Relaxed surfaces of CsRbTlAsTe3 (P213)

Miller indices refer to the conventional cell with roughly a = 10.4 Å. A slab's termination, or an adsorbate's site, needn't be the most stable one. Unless it was free, the lattice is the bulk crystal's, which may come from another functional.

A (100) slab (4 As, 4 Cs, 4 Rb, 12 Te and 4 Tl atoms), relaxed in r2SCAN+rVV10 with the first 10 atoms held:
28
Lattice="10.3777 0 0 0 10.3777 0 0 0 25.6422" pbc="T T F"
Rb 8.293 8.293 10.737
Te 4.562 8.218 11.66
Tl 4.207 0.982 11.839
Te 7.348 1.161 12.194
Cs 5.747 4.631 12.263
Cs 0.558 0.558 13.379
Te 2.16 4.028 13.448
Tl 9.396 4.207 13.803
Te 9.751 7.348 13.982
Rb 3.104 7.273 14.906
Cs 4.475 9.811 8.106
Te 2.853 6.398 8.262
Tl 5.919 6.128 8.727
Te 5.659 3.063 8.854
Te 1.151 9.844 9.745
Rb 1.936 3.201 9.787
As 7.987 2.351 9.921
As 2.218 7.589 10.516
Te 9.094 4.618 10.611
Te 3.905 0.571 15.032
As 7.407 7.978 15.126
As 2.798 2.838 15.721
Rb 7.125 1.988 15.855
Te 6.34 5.723 15.897
Te 0.47 2.126 16.788
Tl 0.73 9.438 16.915
Te 8.042 9.169 17.381
Cs 9.664 5.756 17.536

A (110) slab (8 As, 8 Cs, 8 Rb, 24 Te and 8 Tl atoms), relaxed in r2SCAN+rVV10 with the first 22 atoms held:
56
Lattice="10.3777 0 0 0 14.6762 0 0 0 30.0288" pbc="T T F"
Cs 5.747 11.007 12.391
Te 2.16 9.743 12.802
Cs 4.631 2.88 13.18
Rb 7.273 6.617 13.18
Tl 9.396 9.618 13.18
As 2.289 14.244 13.18
As 2.9 7.338 13.612
Rb 8.293 0 13.901
Te 0.627 6.017 13.886
Te 1.161 1.699 14.264
Te 4.562 13.97 14.501
Te 9.751 11.713 15.528
Te 6.35 9.309 15.765
Te 5.816 4.99 16.143
Rb 3.104 11.007 16.128
As 8.089 3.669 16.417
Tl 4.207 1.389 16.849
Rb 2.084 4.39 16.849
Cs 9.82 8.127 16.849
As 7.478 11.439 16.849
Te 7.348 1.265 17.227
Cs 0.558 0 17.638
Te 9.891 4.264 8.33
Te 6.3 2.217 8.524
Rb 3.12 3.749 8.825
Te 5.668 12.239 8.824
As 7.927 10.966 9.065
Cs 9.571 0.683 9.192
Tl 4.259 8.814 9.486
As 7.649 4.17 9.655
Rb 2.121 11.824 9.768
Te 7.223 8.566 9.927
Cs 0.438 7.373 10.273
Tl 6.071 0.049 10.83
Te 2.916 0.469 10.755
Te 9.162 12.06 11.146
Te 4.022 6.274 11.454
Tl 0.956 3.639 11.717
Te 8.289 3.17 12.04
Te 3.1 7.837 17.989
Tl 6.145 7.368 18.312
Te 9.21 4.733 18.574
Te 3.974 13.623 18.883
Tl 0.883 10.958 19.199
Te 8.104 10.538 19.274
Cs 5.627 3.634 19.756
Te 2.034 2.441 20.102
Rb 7.31 13.86 20.26
As 2.46 6.837 20.374
Tl 9.447 2.193 20.543
Cs 4.382 10.324 20.837
As 2.738 0.041 20.964
Rb 8.309 7.258 21.204
Te 0.479 13.445 21.205
Te 1.111 8.79 21.505
Te 4.703 6.743 21.699

A (210) slab (12 As, 12 Cs, 12 Rb, 36 Te and 12 Tl atoms), relaxed in r2SCAN+rVV10 with the first 47 atoms held:
84
Lattice="10.3777 0 0 0 23.2052 0 0 0 32.5893" pbc="T T F"
Tl 4.207 5.959 12.831
Cs 0.558 4.392 13.14
As 8.089 8.258 13.142
Te 7.348 5.721 13.15
Te 5.816 9.598 13.3
Te 8.218 0.042 13.393
Tl 0.982 0.439 13.395
As 2.289 19.315 13.416
Rb 2.084 8.806 13.78
Te 4.028 2.99 13.918
Rb 8.293 19.496 14.236
Te 6.35 13.815 14.307
Cs 4.631 22.457 14.463
Te 4.562 18.637 14.582
Te 9.751 16.171 14.843
Cs 9.82 12.351 14.962
Te 1.161 20.993 15.117
Rb 3.104 15.311 15.188
Te 9.216 8.613 15.506
Rb 7.273 2.797 15.645
Tl 6.171 11.163 16.03
Te 3.029 11.561 16.031
As 7.478 15.493 16.009
Te 0.627 2.004 16.125
As 2.9 3.344 16.282
Te 2.16 5.881 16.275
Cs 5.747 7.211 16.285
Tl 9.396 5.644 16.594
Tl 4.207 19.882 17.472
Cs 0.558 18.315 17.781
Te 7.348 19.644 17.791
As 8.089 22.181 17.783
Te 5.816 0.316 17.941
Te 8.218 13.965 18.034
Tl 0.982 14.362 18.036
As 2.289 10.033 18.057
Rb 2.084 22.729 18.421
Te 4.028 16.913 18.56
Te 6.35 4.533 18.948
Rb 8.293 10.214 18.877
Cs 4.631 13.175 19.104
Te 4.562 9.355 19.223
Te 9.751 6.889 19.484
Cs 9.82 3.069 19.603
Rb 3.104 6.029 19.829
Te 1.161 11.711 19.758
Te 9.216 22.536 20.147
Cs 0.707 13.364 8.38
Tl 4.408 14.988 8.451
As 8.202 17.402 8.587
Te 6.009 18.784 8.693
Te 7.467 14.855 8.801
Te 4.117 11.983 9.235
Rb 2.44 18.041 9.326
Te 6.336 0.095 9.722
Cs 9.613 21.629 9.966
Te 9.951 2.117 10.229
Rb 3.139 1.383 10.605
Te 9.487 17.908 10.852
Rb 7.291 11.976 11.098
Tl 6.153 20.601 11.348
As 7.662 1.67 11.377
Te 0.683 11.271 11.439
Te 2.968 20.911 11.401
Te 2.449 15.092 11.452
As 3.001 12.471 11.557
Tl 9.655 14.876 11.869
Cs 6.092 16.634 11.853
Rb 7.323 16.739 20.069
Tl 6.169 1.916 20.743
As 7.526 6.151 20.652
Te 3.046 2.482 20.793
Te 0.532 16.073 20.755
As 2.815 17.311 20.896
Te 2.126 19.87 20.857
Cs 5.689 21.163 20.989
Tl 9.552 19.468 21.271
Te 8.277 4.554 22.661
Tl 0.976 4.861 22.738
As 2.568 0.829 22.84
Rb 8.538 0.954 23.446
Te 4.884 0.351 23.904
Cs 4.671 4.045 24.001
Te 1.315 2.355 24.583

A (201) slab (12 As, 12 Cs, 12 Rb, 36 Te and 12 Tl atoms), relaxed in r2SCAN+rVV10 with the first 48 atoms held:
84
Lattice="10.3777 0 0 0 23.2052 0 0 0 33.2557" pbc="T T F"
Tl 4.207 19.882 12.708
Te 9.751 15.335 12.831
Te 0.627 9.413 13.074
Te 7.348 19.883 13.106
Te 9.216 0.405 13.256
Cs 4.631 6.213 13.396
Rb 3.104 14.855 13.623
Te 6.35 13.129 13.816
Cs 0.558 18.814 13.895
As 7.478 15.493 14.171
As 2.289 3.071 14.444
Cs 5.747 22.956 14.719
Te 1.161 5.435 14.798
Rb 8.293 3.709 14.991
Cs 9.82 12.351 15.218
Te 4.028 18.159 15.359
Te 5.816 9.152 15.54
Te 2.16 21.886 15.509
Te 4.562 3.229 15.784
Tl 9.396 21.887 15.907
As 8.089 7.985 16.218
Rb 2.084 8.806 16.4
Te 3.029 12.361 16.548
Tl 0.982 15.804 16.47
Te 8.218 15.485 16.708
Tl 6.171 12.042 16.785
Rb 7.273 19.04 16.856
As 2.9 19.861 17.037
Tl 4.207 5.959 17.349
Te 9.751 1.412 17.472
Te 7.348 5.96 17.747
Te 0.627 18.695 17.715
Te 9.216 9.687 17.897
Cs 4.631 15.495 18.038
Rb 3.104 0.932 18.264
Cs 0.558 4.89 18.536
Te 6.35 22.411 18.457
As 7.478 1.57 18.812
As 2.289 12.353 19.085
Cs 5.747 9.033 19.36
Te 1.161 14.717 19.439
Rb 8.293 12.991 19.633
Cs 9.82 21.633 19.859
Te 4.028 4.236 20
Te 2.16 7.963 20.15
Te 5.816 18.434 20.181
Te 4.562 12.511 20.425
Tl 9.396 7.964 20.548
Te 9.849 6.162 8.414
Rb 3.144 5.73 9.022
Cs 0.674 9.727 9.144
Te 6.321 4.135 9.215
As 7.609 6.364 9.737
Cs 9.625 2.968 10.349
Te 4.004 8.929 10.659
Te 2.232 12.657 10.909
Te 5.704 22.997 10.959
Tl 9.537 12.615 11.418
As 7.996 21.929 11.583
Tl 0.967 6.523 11.76
Te 2.941 3.161 11.861
Rb 2.145 22.921 11.961
Tl 6.094 2.781 12.074
Rb 7.215 9.7 12.214
Te 8.302 6.122 12.291
As 2.92 10.574 12.372
As 8.108 17.272 20.884
Rb 2.026 18.146 21.041
Te 3.113 21.724 20.964
Tl 0.905 1.86 21.181
Rb 7.334 4.925 21.294
Te 8.129 1.48 21.394
Tl 6.156 21.323 21.496
As 2.807 5.917 21.672
Tl 4.348 15.232 21.837
Te 0.515 4.849 22.297
Te 7.42 15.189 22.346
Te 9.192 18.917 22.597
Cs 4.436 1.673 22.907
As 2.42 21.483 23.519
Te 1.132 0.506 24.041
Cs 5.863 18.119 24.112
Rb 8.333 22.116 24.234
Te 4.66 21.684 24.842

A (310) slab (16 As, 16 Cs, 16 Rb, 48 Te and 16 Tl atoms), relaxed in r2SCAN+rVV10 with the first 72 atoms held:
112
Lattice="10.3777 0 0 0 32.8171 0 0 0 33.8963" pbc="T T F"
Te 5.816 17.906 12.451
As 7.478 0.386 12.684
Rb 2.084 17.054 12.814
Rb 7.273 10.841 13.81
As 2.289 27.508 13.939
Te 6.35 21.937 14.044
Te 0.627 9.989 14.173
As 2.9 11.293 14.518
Te 9.216 16.618 14.495
Cs 9.82 20.396 14.485
Te 8.218 31.404 14.473
Tl 0.982 31.797 14.531
Cs 0.558 2.929 14.838
Tl 4.207 4.524 14.753
Rb 8.293 27.572 14.777
Te 2.16 13.806 14.87
Te 9.751 24.194 14.907
Te 7.348 4.244 15.036
Te 4.562 26.672 14.998
Cs 5.747 15.12 15.068
Rb 3.104 23.294 15.128
Tl 9.396 13.525 15.152
Te 4.028 1.431 15.41
As 8.089 6.756 15.387
Tl 6.171 19.069 15.375
Te 3.029 19.463 15.432
Cs 4.631 30.471 15.42
Te 5.816 8.061 15.732
Te 1.161 28.929 15.861
As 7.478 23.358 15.966
Rb 2.084 7.208 16.096
Rb 7.273 0.996 17.091
As 2.289 17.663 17.221
Te 6.35 12.092 17.326
Te 0.627 0.144 17.455
As 2.9 1.448 17.8
Te 9.216 6.773 17.777
Cs 9.82 10.551 17.767
Te 8.218 21.559 17.755
Tl 0.982 21.952 17.812
Tl 4.207 27.496 18.035
Rb 8.293 17.727 18.059
Cs 0.558 25.901 18.119
Te 2.16 3.96 18.151
Te 9.751 14.349 18.189
Cs 5.747 5.275 18.349
Te 4.562 16.827 18.28
Te 7.348 27.216 18.317
Tl 9.396 3.68 18.434
Rb 3.104 13.449 18.41
Tl 6.171 9.224 18.656
Te 3.029 9.617 18.714
Cs 4.631 20.626 18.702
Te 4.028 24.403 18.692
As 8.089 29.728 18.669
Te 5.816 31.032 19.014
Te 1.161 19.084 19.143
As 7.478 13.513 19.248
Rb 2.084 30.18 19.377
Rb 7.273 23.968 20.373
As 2.289 7.818 20.503
Te 6.35 2.247 20.608
Te 0.627 23.116 20.736
Cs 9.82 0.705 21.048
Te 8.218 11.714 21.037
Tl 0.982 12.107 21.094
As 2.9 24.42 21.082
Te 9.216 29.745 21.059
Rb 8.293 7.882 21.341
Te 2.16 26.932 21.433
Te 9.751 4.504 21.471
Te 4.562 6.982 21.561
Cs 0.699 22.351 8.12
Tl 4.392 23.926 8.408
Te 7.45 23.736 8.73
Te 4.105 20.839 8.755
As 8.176 26.289 8.879
Te 5.972 27.626 9.183
Rb 2.414 26.821 9.711
Rb 7.281 20.572 10.613
Te 0.667 19.833 10.837
Te 6.238 31.856 10.794
Cs 9.581 30.293 10.864
As 2.988 20.995 11.123
Te 9.464 26.478 11.188
Te 2.445 23.607 11.397
Cs 0.595 12.612 11.537
Tl 4.286 14.262 11.618
Te 9.768 1.111 11.656
Te 7.336 14.064 11.79
Tl 9.65 23.331 11.787
Rb 3.061 0.313 11.865
Cs 6.084 25.052 12.014
As 8.067 16.597 12.126
Tl 6.128 29.003 12.071
Te 4.043 11.204 12.152
Te 2.963 29.371 12.173
Rb 3.057 3.755 21.664
Tl 9.571 26.553 21.699
Cs 5.691 28.268 21.686
Tl 6.162 32.224 22.009
Te 3.061 0.039 22.119
Cs 4.62 10.666 22.085
Te 1.147 9.234 22.395
As 7.517 3.617 22.518
As 2.551 30.908 23.881
Te 8.275 1.766 24.286
Tl 0.969 2.099 24.384
Rb 8.517 30.902 24.549
Te 4.851 30.253 24.886
Cs 4.66 1.083 25.514
Te 1.296 32.157 25.831

A (111) slab (8 As, 8 Cs, 8 Rb, 24 Te and 8 Tl atoms), relaxed in r2SCAN+rVV10 with the first 28 atoms held:
56
Lattice="14.6762 0 0 7.3381 12.71 0 0 0 31.0044" pbc="T T F"
Cs 0 0 12.766
Rb 10.286 1.702 13.004
Rb 3.669 2.951 13.004
Rb 8.059 8.057 13.004
Tl 13.287 3.435 14.229
Rb 14.676 8.473 14.182
Tl 19.734 9.79 14.229
Tl 11.007 12.196 14.229
Te 6.96 1.743 14.582
Te 9.686 5.156 14.582
Te 5.368 5.81 14.582
Te 15.76 2.151 15.735
Te 8.659 10.696 15.735
Te 19.61 12.573 15.735
As 17.914 6.106 16.118
As 11.007 6.854 16.118
As 15.108 12.461 16.118
Te 13.412 5.782 16.351
Te 17.639 8.724 16.351
Te 12.978 10.914 16.351
Tl 7.338 4.237 16.497
As 0 0 16.823
Cs 4.458 1.663 17.47
Cs 11.007 3.029 17.47
Cs 6.549 8.018 17.47
Te 8.044 0.844 18.508
Te 4.047 5.322 18.508
Te 9.923 6.545 18.508
Rb 0 0 8.538
Te 15.107 5.817 8.827
Te 12.161 9.428 8.827
Te 16.761 10.175 8.827
As 15.291 3.895 10.539
Tl 14.676 8.473 10.516
As 10.404 10.23 10.539
As 18.334 11.295 10.539
Te 3.064 0.168 10.565
Te 12.998 2.57 10.565
Te 5.951 9.972 10.565
Cs 11.91 6.086 10.922
Cs 18.127 7.271 10.922
Cs 13.992 12.063 10.922
Te 15.43 5.174 12.875
Te 11.442 9.471 12.875
Te 17.157 10.776 12.875
Cs 14.676 8.473 18.503
Rb 15.429 3.989 18.787
Rb 10.416 10.064 18.787
Rb 18.183 11.367 18.787
Tl 12.463 5.677 20.177
Tl 18.204 7.955 20.177
Tl 13.362 11.788 20.177
Te 15.917 6.453 21.452
Te 12.306 8.409 21.452
Te 15.806 10.558 21.452
As 14.676 8.473 22.59

A (321) slab (16 As, 16 Cs, 16 Rb, 48 Te and 16 Tl atoms), relaxed in r2SCAN+rVV10 with the first 56 atoms held:
112
Lattice="17.9746 0 0 5.9915 22.4183 0 0 0 30.2938" pbc="T T F"
Te 16.534 14.685 12.596
Te 15.917 6.472 12.705
Cs 5.67 12.638 12.801
Te 21.909 17.471 12.837
Tl 14.412 21.532 12.769
Te 0.716 2.135 12.869
Cs 5.67 20.877 12.995
Te 4.551 0.068 13.185
Tl 4.697 8.807 13.294
Rb 8.373 8.807 13.294
Cs 12.949 8.807 13.294
As 17.006 8.807 13.294
Te 12.7 18.916 13.275
Te 14.764 0.901 13.547
Tl 14.412 12.507 13.482
Tl 20.403 14.801 13.63
Te 6.708 5.37 13.737
As 10.309 19.922 13.783
Rb 13.187 4.174 14.135
Te 10.543 11.67 14.1
Cs 11.661 15.325 14.084
Rb 19.178 19.859 14.111
Te 9.926 2.478 14.339
As 4.317 4.427 14.354
Rb 7.195 16.8 14.408
Te 2.781 6.575 14.467
As 16.3 16.484 14.517
Te 20.756 10.939 14.64
Te 10.543 6.678 15.369
Tl 8.42 13.525 15.542
Te 15.917 20.884 15.478
Cs 17.653 4.632 15.575
Te 15.917 9.465 15.61
Te 18.691 16.547 15.642
Cs 17.653 12.87 15.769
Te 6.708 10.91 16.048
Te 4.551 14.479 15.959
Rb 2.381 0.801 16.067
Cs 6.958 0.801 16.067
As 11.014 0.801 16.067
Tl 16.68 0.801 16.067
Tl 8.42 4.501 16.255
Te 14.764 15.313 16.321
Tl 14.412 6.794 16.404
Te 6.708 19.782 16.511
As 4.317 11.916 16.557
Te 4.551 3.663 16.873
Cs 5.67 7.318 16.858
Rb 13.187 11.852 16.885
Rb 13.187 18.586 16.909
Te 9.926 16.89 17.113
As 22.292 18.839 17.128
Rb 19.178 8.793 17.181
Te 20.756 20.987 17.24
As 10.309 8.478 17.291
Te 14.764 2.933 17.414
Te 18.352 20.304 8.133
Te 22.013 18.135 8.733
Rb 6.895 20.069 8.768
Te 8.873 0.177 9.173
As 15.981 20.2 9.15
Te 16.548 0.275 9.793
Cs 11.839 20.555 10.015
Te 21.592 14.29 10.078
Cs 18.862 16.868 10.164
Tl 10.702 16.487 10.419
Cs 12.201 0.731 10.646
As 4.934 16.477 10.585
Tl 20.536 20.2 10.569
Rb 14.438 16.886 10.74
Tl 2.345 0.317 10.963
Te 12.682 13.561 10.964
Rb 18.992 5.443 11.404
Rb 19.016 12.179 11.493
Te 15.893 10.435 11.574
As 10.365 12.495 11.577
As 16.287 2.016 11.714
Te 8.762 14.599 11.674
Te 16.548 19.637 11.68
Rb 7.333 2.34 11.78
Te 8.801 19.019 11.76
Te 10.653 20.904 18.022
Te 9.988 12.878 18.146
Cs 17.512 19.136 18.203
Te 9.912 1.573 18.342
Te 12.716 8.583 18.336
Tl 2.187 5.402 18.614
Te 16.749 6.455 18.652
As 11.187 15.208 18.685
Rb 20.422 15.443 18.665
Te 18.695 2.814 18.774
Cs 11.81 5.058 18.83
Te 8.808 7.215 19.014
Tl 16.657 15.255 19.031
Cs 7.219 15.096 19.171
Tl 14.385 21.282 19.181
As 16.362 3.937 19.271
Tl 8.62 18.817 19.43
Rb 7.187 3.878 19.636
Te 22.632 18.038 19.617
As 4.375 0.42 19.846
Rb 13.066 0.635 19.759
Cs 5.818 21.618 19.76
Te 14.788 17.324 20.069
Tl 20.296 19.745 20.935
Te 6.734 0.668 21.031
Te 10.311 16.021 20.964
Te 18.715 17.186 21.232
Te 16.642 20.806 21.452
Te 8.998 21.678 21.673
Cs 12.009 19.423 21.837
As 16.403 18.264 21.94

A (211) slab (12 As, 12 Cs, 12 Rb, 36 Te and 12 Tl atoms), relaxed in r2SCAN+rVV10 with the first 41 atoms held:
84
Lattice="14.6762 0 0 0 17.9746 0 0 0 30.6218" pbc="T T F"
Te 6.96 6.708 12.427
Tl 13.287 8.42 12.658
Te 5.64 2.781 12.915
Te 12.272 4.551 12.887
Rb 8.059 13.187 13.044
Cs 13.888 17.653 13.005
Te 11.385 14.764 13.085
As 7.77 4.317 13.211
Te 2.585 15.917 13.492
Te 1.084 6.708 13.649
Te 9.686 9.926 13.564
Te 5.368 10.543 13.782
As 0 4.317 13.958
Rb 0 13.187 14.293
Cs 7.338 17.653 14.371
Tl 5.058 14.412 14.776
Cs 4.458 5.67 15.123
Tl 7.338 8.42 15.064
Rb 2.948 1.203 15.162
As 3.237 10.309 15.329
Te 13.412 9.926 15.441
Rb 11.007 2.381 15.578
Cs 11.007 6.958 15.578
As 11.007 11.014 15.578
Tl 11.007 16.68 15.578
Te 8.044 4.551 15.829
Te 2.963 12.7 16.422
Te 8.659 14.764 16.498
Te 14.299 0.716 16.663
Tl 5.949 2.429 16.895
Te 4.934 16.534 17.124
Cs 6.549 11.661 17.241
Te 12.978 14.764 17.152
Rb 0.721 7.195 17.28
Te 4.047 8.773 17.322
As 0.432 16.3 17.447
Te 9.923 9.926 17.729
Te 2.348 3.934 17.801
Te 8.422 0.716 17.886
Te 12.706 4.551 18.019
As 7.338 16.3 18.195
Te 0.673 12.385 8.337
Rb 0.642 0.897 8.925
Te 12.904 8.887 8.901
As 0.591 9.998 9.326
Te 2.633 16.078 9.305
Te 12.647 16.516 9.5
Cs 0.03 5.868 10.145
Rb 7.285 0.904 10.194
Cs 12.073 12.197 10.266
Tl 12.44 2.407 10.621
Tl 0.278 14.561 10.739
Cs 3.635 12.932 11.043
Rb 10.283 7.327 11.081
As 10.607 16.322 11.11
Te 6.177 15.714 11.243
As 3.881 16.971 11.447
Tl 3.743 4.676 11.478
Rb 3.587 8.431 11.593
Te 0.68 10.544 11.917
Te 1.258 2.765 12.119
Te 10.357 0.808 12.164
Cs 14.603 11.51 18.456
Rb 7.347 7.109 18.697
Tl 12.396 8.315 19.082
Rb 10.484 13.121 19.274
Cs 11.863 0.051 19.516
Te 6.06 3.95 19.593
Rb 3.512 14.466 19.621
As 10.634 4.378 19.7
As 3.703 5.2 19.655
Tl 0.027 2.705 19.817
Tl 3.599 10.687 20.024
Te 0.727 16.658 20.037
Cs 3.699 1.204 20.158
Te 1.383 8.799 20.635
Te 10.308 6.816 20.691
Tl 13.501 14.327 21.01
Te 12.383 10.647 21.334
Te 11.678 3.106 21.672
Te 2.444 4.338 21.734
Te 1.295 12.741 21.77
Cs 13.715 6.182 22.285
As 0.112 10.429 22.287
